Relaxed surfaces of PdTe2 (P-3m1)

Miller indices refer to the conventional cell with roughly a = 4.0 Å, c = 5.1 Å. A slab's termination, or an adsorbate's site, needn't be the most stable one. Unless it was free, the lattice is the bulk crystal's, which may come from another functional.

A (0001) slab with H added as an adsorbate (HPd6Te12), relaxed in RPBE with the first 9 atoms held:
19
Lattice="0 7.0567 0 -6.1113 3.5284 0 0 0 22.2109" pbc="T T F"
Te -2.037 1.176 5.728
Te -4.074 4.704 5.728
Te 0 4.704 5.728
Pd 0 0 7.13
Pd -2.037 3.528 7.13
Pd -4.074 7.057 7.13
Te -4.074 2.352 8.503
Te 0 2.352 8.503
Te -2.037 5.881 8.503
Te -3.962 4.769 11.027
Te -0.006 4.738 11.297
Te -2.011 8.211 11.297
Pd -2.075 3.523 12.605
Pd -6.008 3.588 12.578
Pd -4.098 7.027 12.605
H -1.038 6.457 13.803
Te -0.004 2.359 13.989
Te -4.07 9.402 13.989
Te -2.563 5.577 14.334

A (0001) slab with S added as an adsorbate (Pd6STe12), relaxed in RPBE with the first 9 atoms held:
19
Lattice="0 7.0567 0 -6.1113 3.5284 0 0 0 22.2109" pbc="T T F"
Te -2.037 1.176 5.728
Te -4.074 4.704 5.728
Te 0 4.704 5.728
Pd 0 0 7.13
Pd -2.037 3.528 7.13
Pd -4.074 7.057 7.13
Te -4.074 2.352 8.503
Te 0 2.352 8.503
Te -2.037 5.881 8.503
Te -1.918 1.108 10.911
Te -4.015 4.737 11.347
Te -6.11 8.165 11.347
Pd -0.018 0.011 12.566
Pd -2.048 3.401 12.586
Pd -3.97 7.13 12.586
Te -4.086 2.359 13.961
Te -0.23 2.211 14.162
Te -2.029 6.15 14.162
S -1.733 1 15.802

A (0001) slab with S added as an adsorbate (Pd6STe12), relaxed in RPBE with the first 9 atoms held:
19
Lattice="0 7.0567 0 -6.1113 3.5284 0 0 0 22.2109" pbc="T T F"
Te -2.037 1.176 5.728
Te -4.074 4.704 5.728
Te 0 4.704 5.728
Pd 0 0 7.13
Pd -2.037 3.528 7.13
Pd -4.074 7.057 7.13
Te -4.074 2.352 8.503
Te 0 2.352 8.503
Te -2.037 5.881 8.503
Te -4.074 4.504 10.944
Te -6.091 8.181 11.352
Te -2.058 8.181 11.352
Pd -4.074 6.885 12.532
Pd -6.064 3.512 12.62
Pd -2.084 3.512 12.62
Te -6.035 5.824 14.005
Te -2.113 5.824 14.005
Te -4.074 2.69 14.306
S -4.074 4.604 15.803

A (0001) slab with S added as an adsorbate (Pd6STe12), relaxed in RPBE with the first 9 atoms held:
19
Lattice="0 7.0567 0 -6.1113 3.5284 0 0 0 22.2109" pbc="T T F"
Te -2.037 1.176 5.728
Te -4.074 4.704 5.728
Te 0 4.704 5.728
Pd 0 0 7.13
Pd -2.037 3.528 7.13
Pd -4.074 7.057 7.13
Te -4.074 2.352 8.503
Te 0 2.352 8.503
Te -2.037 5.881 8.503
Te -1.983 1.208 11.173
Te 0 4.642 11.173
Te -4.129 4.736 11.173
Pd -2.075 3.55 12.575
Pd 0 7.013 12.575
Pd -4.036 7.079 12.575
Te -4.074 2.352 13.961
Te 0 2.352 13.985
Te -2.037 5.881 13.961
S 0 2.352 16.269

A (0001) slab with CO added as an adsorbate (COPd6Te12), relaxed in RPBE with the first 9 atoms held:
20
Lattice="0 7.0567 0 -6.1113 3.5284 0 0 0 22.2109" pbc="T T F"
Te -2.037 1.176 5.728
Te -4.074 4.704 5.728
Te 0 4.704 5.728
Pd 0 0 7.13
Pd -2.037 3.528 7.13
Pd -4.074 7.057 7.13
Te -4.074 2.352 8.503
Te 0 2.352 8.503
Te -2.037 5.881 8.503
Te -2.037 1.175 11.214
Te -4.074 4.704 11.214
Te 0 4.703 11.214
Pd -2.037 3.527 12.583
Pd -4.074 7.056 12.583
Pd 0 7.056 12.583
Te -4.074 2.351 13.987
Te 0 2.351 13.988
Te -2.038 5.88 13.987
C 0 5.548 18.492
O 0 6.662 18.734

A (0001) slab with C added as an adsorbate (CPd6Te12), relaxed in RPBE with the first 9 atoms held:
19
Lattice="0 7.0567 0 -6.1113 3.5284 0 0 0 22.2109" pbc="T T F"
Te -2.037 1.176 5.728
Te -4.074 4.704 5.728
Te 0 4.704 5.728
Pd 0 0 7.13
Pd -2.037 3.528 7.13
Pd -4.074 7.057 7.13
Te -4.074 2.352 8.503
Te 0 2.352 8.503
Te -2.037 5.881 8.503
Te -6.082 8.216 10.871
Te -2.001 1.156 11.351
Te -4.039 4.684 11.351
Pd -1.875 3.581 12.562
Pd -4.167 7.111 12.555
Pd -6.076 10.419 12.562
Te -1.677 5.673 14.224
Te -6.074 6.231 14.218
Te -4.359 9.202 14.218
C -6.072 8.21 15.055

A (0001) slab with C added as an adsorbate (CPd6Te12), relaxed in RPBE with the first 9 atoms held:
19
Lattice="0 7.0567 0 -6.1113 3.5284 0 0 0 22.2109" pbc="T T F"
Te -2.037 1.176 5.728
Te -4.074 4.704 5.728
Te 0 4.704 5.728
Pd 0 0 7.13
Pd -2.037 3.528 7.13
Pd -4.074 7.057 7.13
Te -4.074 2.352 8.503
Te 0 2.352 8.503
Te -2.037 5.881 8.503
Te -0.351 4.828 11.035
Te -2.214 8.112 11.223
Te -4.314 4.835 11.465
Pd -2.19 3.655 12.54
Pd -4.3 7.213 12.643
Pd -0.221 6.97 12.72
Te -4.086 2.478 13.961
C -0.568 1.152 14.242
Te -0.158 3.193 14.348
Te -1.884 7.298 15.47

A (0001) slab with CH3 added as an adsorbate (CH3Pd6Te12), relaxed in RPBE with the first 9 atoms held:
22
Lattice="0 7.0567 0 -6.1113 3.5284 0 0 0 22.2109" pbc="T T F"
Te -2.037 1.176 5.728
Te -4.074 4.704 5.728
Te 0 4.704 5.728
Pd 0 0 7.13
Pd -2.037 3.528 7.13
Pd -4.074 7.057 7.13
Te -4.074 2.352 8.503
Te 0 2.352 8.503
Te -2.037 5.881 8.503
Te -2.002 1.198 11.149
Te -4.109 4.726 11.149
Te 0 4.666 11.147
Pd -2.076 3.554 12.564
Pd 0 7.013 12.566
Pd -4.036 7.082 12.564
Te 0 2.358 13.948
Te -4.073 2.355 13.954
Te -2.038 5.883 13.954
C 0 2.381 16.17
H 0 1.342 16.512
H -0.903 2.906 16.496
H -5.208 6.435 16.496

A (0001) slab with OH added as an adsorbate (HOPd6Te12), relaxed in RPBE with the first 9 atoms held:
20
Lattice="0 7.0567 0 -6.1113 3.5284 0 0 0 22.2109" pbc="T T F"
Te -2.037 1.176 5.729
Te -4.074 4.704 5.729
Te 0 4.704 5.729
Pd 0 0 7.131
Pd -2.037 3.528 7.131
Pd -4.074 7.057 7.131
Te -4.074 2.352 8.504
Te 0 2.352 8.504
Te -2.037 5.881 8.504
Te -2.052 8.03 11.072
Te -0.047 4.648 11.292
Te -4.047 4.653 11.269
Pd -2.056 3.393 12.54
Pd -4.076 7.036 12.614
Pd -0.025 7.04 12.597
Te -0.024 2.345 13.964
Te -4.09 9.409 13.965
Te -2.046 5.998 14.114
O -2.176 7.273 15.757
H -1.396 7.095 16.315

A (0001) slab with OH added as an adsorbate (HOPd6Te12), relaxed in RPBE with the first 9 atoms held:
20
Lattice="0 7.0567 0 -6.1113 3.5284 0 0 0 22.2109" pbc="T T F"
Te -2.037 1.176 5.729
Te -4.074 4.704 5.729
Te 0 4.704 5.729
Pd 0 0 7.131
Pd -2.037 3.528 7.131
Pd -4.074 7.057 7.131
Te -4.074 2.352 8.504
Te 0 2.352 8.504
Te -2.037 5.881 8.504
Te -2.037 7.987 11.094
Te -4.037 4.617 11.273
Te -0.037 4.617 11.273
Pd -2.037 3.35 12.527
Pd -4.065 6.997 12.621
Pd -0.009 6.997 12.621
Te -0.017 2.307 13.97
Te -4.057 9.364 13.97
Te -2.037 5.946 14.121
H -2.037 7.788 15.902
O -2.037 6.814 15.976

A (0001) slab with N added as an adsorbate (NPd6Te12), relaxed in RPBE with the first 9 atoms held:
19
Lattice="0 7.0567 0 -6.1113 3.5284 0 0 0 22.2109" pbc="T T F"
Te -2.037 1.176 5.729
Te -4.074 4.704 5.729
Te 0 4.704 5.729
Pd 0 0 7.131
Pd -2.037 3.528 7.131
Pd -4.074 7.057 7.131
Te -4.074 2.352 8.504
Te 0 2.352 8.504
Te -2.037 5.881 8.504
Te 0 4.704 10.836
Te -2.037 1.176 11.343
Te -4.074 4.704 11.343
Pd -1.93 3.59 12.548
Pd 0 6.933 12.548
Pd -4.182 7.119 12.548
Te 0 2.757 14.174
Te -1.686 5.678 14.174
Te -4.425 9.206 14.174
N 0 4.704 15.15

A (0001) slab with N added as an adsorbate (NPd6Te12), relaxed in RPBE with the first 9 atoms held:
19
Lattice="0 7.0567 0 -6.1113 3.5284 0 0 0 22.2109" pbc="T T F"
Te -2.037 1.176 5.729
Te -4.074 4.704 5.729
Te 0 4.704 5.729
Pd 0 0 7.131
Pd -2.037 3.528 7.131
Pd -4.074 7.057 7.131
Te -4.074 2.352 8.504
Te 0 2.352 8.504
Te -2.037 5.881 8.504
Te -0.085 4.761 11.145
Te -2.112 8.215 11.111
Te -4.195 4.938 11.364
Pd -2.134 3.66 12.473
Pd -0.076 7.027 12.551
Pd -4.134 7.306 12.749
Te -4.081 2.645 13.984
Te -0.297 3.134 14.303
N -0.376 1.063 14.385
Te -1.968 6.785 14.45

A (0001) slab with H added as an adsorbate (HPd6Te12), relaxed in RPBE with the first 9 atoms held:
19
Lattice="0 7.022 0 -6.0812 3.511 0 0 0 22.2409" pbc="T T F"
Te -2.027 1.17 5.713
Te -4.054 4.681 5.713
Te 0 4.681 5.713
Pd 0 0 7.129
Pd -2.027 3.511 7.129
Pd -4.054 7.022 7.129
Te -4.054 2.341 8.513
Te 0 2.341 8.513
Te -2.027 5.852 8.513
Te -3.976 4.726 11.036
Te -0.038 4.698 11.309
Te -2.031 8.151 11.309
Pd -2.096 3.487 12.626
Pd -6.006 3.554 12.602
Pd -4.109 6.974 12.626
H -1.058 6.411 13.834
Te -0.036 2.333 14.025
Te -4.079 9.335 14.025
Te -2.584 5.53 14.365

A (0001) slab with S added as an adsorbate (Pd6STe12), relaxed in RPBE with the first 9 atoms held:
19
Lattice="0 7.022 0 -6.0812 3.511 0 0 0 22.2409" pbc="T T F"
Te -2.027 1.17 5.713
Te -4.054 4.681 5.713
Te 0 4.681 5.713
Pd 0 0 7.129
Pd -2.027 3.511 7.129
Pd -4.054 7.022 7.129
Te -4.054 2.341 8.513
Te 0 2.341 8.513
Te -2.027 5.852 8.513
Te -1.915 1.105 10.926
Te -0.001 4.619 11.369
Te -4.001 4.714 11.369
Pd -0.026 0.015 12.601
Pd -2.04 3.384 12.617
Pd -3.95 7.097 12.617
Te -4.069 2.349 14.008
Te -0.226 2.206 14.207
Te -2.024 6.115 14.207
S -1.738 1.004 15.846

A (0001) slab with S added as an adsorbate (Pd6STe12), relaxed in RPBE with the first 9 atoms held:
19
Lattice="0 7.022 0 -6.0812 3.511 0 0 0 22.2409" pbc="T T F"
Te -2.027 1.17 5.713
Te -4.054 4.681 5.713
Te 0 4.681 5.713
Pd 0 0 7.129
Pd -2.027 3.511 7.129
Pd -4.054 7.022 7.129
Te -4.054 2.341 8.513
Te 0 2.341 8.513
Te -2.027 5.852 8.513
Te -0.22 4.808 10.956
Te -4.153 4.762 11.361
Te -2.146 8.237 11.361
Pd -2.078 3.599 12.637
Pd -0.101 7.022 12.637
Pd -4.264 7.143 12.561
Te -0.076 2.467 14.043
Te -4.202 9.365 14.043
Te -1.816 5.73 14.327
S -0.161 4.775 15.835

A (0001) slab with S added as an adsorbate (Pd6STe12), relaxed in RPBE with the first 9 atoms held:
19
Lattice="0 7.022 0 -6.0812 3.511 0 0 0 22.2409" pbc="T T F"
Te -2.027 1.17 5.713
Te -4.054 4.681 5.713
Te 0 4.681 5.713
Pd 0 0 7.129
Pd -2.027 3.511 7.129
Pd -4.054 7.022 7.129
Te -4.054 2.341 8.513
Te 0 2.341 8.513
Te -2.027 5.852 8.513
Te -1.972 1.202 11.19
Te 0 4.618 11.19
Te -4.109 4.713 11.19
Pd -2.066 3.534 12.604
Pd -4.015 7.045 12.604
Pd 0 6.977 12.604
Te -4.054 2.341 14.004
Te 0 2.341 14.018
Te -2.027 5.852 14.004
S 0 2.341 16.303
